Relaxed structures: Cmcm CaSO4(100) on P42/nmc ZrO2(101)

1 cell of CaSO4(100) on 2 of ZrO2(101), with [010] along [10-1]; the film is strained by +3.2% and +2.3% in the plane and −0.9% along its normal. The learned potential PET-MAD placed the film on the substrate, for up to three pairs of terminations. DFT then relaxed up to 6 Å on each side of the interface, with the rest of the substrate held and the rest of the film rigid, and the same atoms of each slab alone.

The interface (12 Ca, 104 O, 12 S and 28 Zr atoms), relaxed in r2SCAN+rVV10:
156
Lattice="0 6.3232 0 -7.1917 0 0 0 0 53.76" pbc="T T F"
O -5.413 5.756 6.737
O -1.818 5.756 6.737
O -7.19 2.259 6.953
O -3.594 2.259 6.953
Zr -5.399 1.315 7.566
Zr -1.803 1.315 7.566
Zr -7.173 4.576 7.683
Zr -3.577 4.576 7.683
O -5.387 3.701 8.255
O -1.791 3.701 8.255
O -3.604 0.112 8.514
O -0.009 0.112 8.514
O -5.399 1.537 9.651
O -1.803 1.537 9.651
O -7.187 4.298 9.919
O -3.591 4.298 9.919
Zr -5.392 3.415 10.511
Zr -1.796 3.415 10.511
Zr -7.19 0.289 10.566
Zr -3.594 0.289 10.566
O -5.393 5.743 11.138
O -1.797 5.743 11.138
O -3.597 2.171 11.417
O -0.001 2.171 11.417
O -5.394 3.611 12.601
O -1.798 3.611 12.601
O -3.596 0.022 12.896
O 0 0.022 12.896
Zr -3.596 2.328 13.488
Zr 0 2.328 13.488
Zr -5.394 5.489 13.488
Zr -1.798 5.489 13.488
O -5.394 1.471 14.08
O -1.798 1.471 14.08
O -3.596 4.206 14.374
O 0 4.206 14.374
O -5.394 5.655 15.558
O -1.798 5.655 15.558
O -3.596 2.067 15.853
O 0 2.067 15.853
Zr -5.394 1.211 16.445
Zr -1.798 1.211 16.445
Zr -3.596 4.372 16.445
Zr 0 4.372 16.445
O -5.394 3.516 17.037
O -1.798 3.516 17.037
O -3.596 6.251 17.332
O 0 6.251 17.332
O -5.394 1.377 18.516
O -1.798 1.377 18.516
O -3.596 4.112 18.811
O 0 4.112 18.811
Zr -3.596 0.094 19.403
Zr 0 0.094 19.403
Zr -5.394 3.256 19.403
Zr -1.798 3.256 19.403
O -5.394 5.561 19.995
O -1.798 5.561 19.995
O -3.596 1.973 20.29
O 0 1.973 20.29
O -5.408 3.406 21.477
O -1.798 3.425 21.455
O -7.17 6.184 21.78
O -3.613 6.154 21.767
Zr -5.396 5.277 22.32
Zr -7.188 2.131 22.371
Zr -3.561 2.12 22.358
Zr -1.805 5.306 22.374
O -1.792 1.248 22.913
O -5.362 1.378 23.08
O -0.083 4.042 23.226
O -3.528 3.965 23.258
O -5.37 5.468 24.308
O -1.893 5.507 24.477
O -0.072 1.9 24.729
O -3.457 1.805 24.936
Zr -5.356 0.971 25.34
Zr -7.168 4.224 25.269
Zr -3.6 4.172 25.335
Zr -1.658 0.956 25.432
O -5.42 3.29 25.761
O -7.062 6.049 26.141
O -1.731 3.557 26.233
O -4.021 5.824 26.386
O -1.758 1.197 27.599
O -5.409 1.381 27.576
O -4.095 3.289 28.373
O -6.471 3.357 28.518
Ca -5.202 5.538 28.476
S -5.301 2.453 28.6
Ca -1.689 3.518 28.641
S -1.664 0.32 28.823
O -0.466 5.802 28.801
O -2.837 5.762 28.905
O -1.634 1.293 29.935
O -5.231 1.744 29.882
O -1.592 4.371 30.927
O -5.188 4.67 30.901
O -6.383 0.106 32.103
O -4.002 0.123 32.09
Ca -5.194 2.391 32.148
S -1.6 3.528 32.14
S -5.186 5.553 32.092
Ca -1.598 0.392 32.169
O -2.791 2.648 32.165
O -0.407 2.649 32.182
O -1.611 4.456 33.301
O -5.173 4.671 33.297
O -1.608 1.293 34.377
O -5.17 1.508 34.377
S -1.601 0.403 35.56
S -5.18 2.4 35.557
O -6.369 3.291 35.559
O -3.987 3.277 35.561
Ca -1.594 3.592 35.558
Ca -5.186 5.529 35.558
O -2.793 5.848 35.558
O -0.414 5.832 35.563
O -1.611 1.294 36.742
O -5.173 1.509 36.737
O -1.608 4.455 37.817
O -5.17 4.67 37.817
O -6.369 0.129 39
O -3.987 0.115 39.001
Ca -1.594 0.431 38.999
Ca -5.186 2.367 38.998
O -2.793 2.686 38.998
O -0.414 2.67 39.003
S -1.601 3.565 39.001
S -5.18 5.562 38.997
O -1.611 4.456 40.182
O -5.173 4.671 40.178
O -1.608 1.293 41.257
O -5.17 1.508 41.258
S -1.597 0.397 42.438
S -5.186 2.405 42.438
O -6.38 3.281 42.423
O -3.997 3.288 42.447
Ca -1.594 3.58 42.442
Ca -5.191 5.543 42.44
O -2.787 5.84 42.446
O -0.405 5.841 42.427
O -1.587 1.273 43.636
O -5.196 1.53 43.636
O -1.586 4.293 44.675
O -5.194 4.832 44.671
Ca -1.593 0.355 45.825
Ca -5.191 2.437 45.829
O -4.008 0.155 46.047
O -2.776 2.645 46.045
S -1.594 3.556 45.976
S -5.19 5.566 45.973
O -6.37 0.157 46.053
O -0.414 2.642 46.055
O -5.19 4.547 47.02
O -1.597 4.574 47.024

The strained slab of Cmcm CaSO4(100) alone (12 Ca, 48 O and 12 S atoms), relaxed in r2SCAN+rVV10:
72
Lattice="0 6.3232 0 -7.1917 0 0 0 0 33.6" pbc="T T F"
O -5.193 1.394 7.055
O -1.6 1.407 7.056
O -6.376 3.322 8.03
O -4.013 3.32 8.036
O -2.78 5.805 8.038
O -0.417 5.803 8.031
S -1.598 0.393 8.107
S -5.195 2.409 8.106
Ca -1.598 3.516 8.247
Ca -5.195 5.609 8.245
O -1.593 1.135 9.407
O -5.199 1.668 9.406
O -1.593 4.431 10.443
O -5.2 4.695 10.439
O -4.002 0.13 11.631
Ca -1.599 0.412 11.636
Ca -5.193 2.389 11.635
O -2.789 2.672 11.635
S -1.601 3.555 11.642
S -5.19 5.571 11.639
O -6.384 0.124 11.652
O -0.407 2.678 11.653
O -1.613 4.455 12.822
O -5.175 4.67 12.818
O -1.61 1.292 13.898
O -5.173 1.507 13.898
S -1.603 0.402 15.081
S -5.183 2.399 15.078
O -6.371 3.29 15.081
O -3.989 3.276 15.082
Ca -1.596 3.592 15.079
Ca -5.189 5.528 15.079
O -2.795 5.847 15.079
O -0.416 5.831 15.084
O -1.613 1.294 16.263
O -5.175 1.508 16.258
O -1.61 4.454 17.338
O -5.173 4.669 17.338
O -6.371 0.128 18.521
O -3.989 0.114 18.522
Ca -1.596 0.43 18.52
Ca -5.189 2.366 18.52
O -2.795 2.686 18.52
O -0.416 2.669 18.524
S -1.603 3.564 18.522
S -5.183 5.561 18.518
O -1.613 4.455 19.703
O -5.175 4.67 19.699
O -1.61 1.292 20.778
O -5.173 1.507 20.779
O -6.382 3.28 21.945
O -0.407 5.841 21.948
S -1.599 0.396 21.959
S -5.188 2.404 21.959
O -4 3.287 21.969
Ca -1.597 3.579 21.963
Ca -5.193 5.542 21.961
O -2.79 5.839 21.967
O -1.589 1.272 23.157
O -5.199 1.529 23.157
O -1.588 4.292 24.196
O -5.196 4.831 24.192
Ca -1.596 0.354 25.346
Ca -5.194 2.436 25.35
S -1.596 3.555 25.497
S -5.193 5.565 25.494
O -6.372 0.157 25.574
O -4.01 0.154 25.568
O -2.778 2.644 25.566
O -0.417 2.641 25.576
O -5.192 4.546 26.541
O -1.6 4.573 26.545
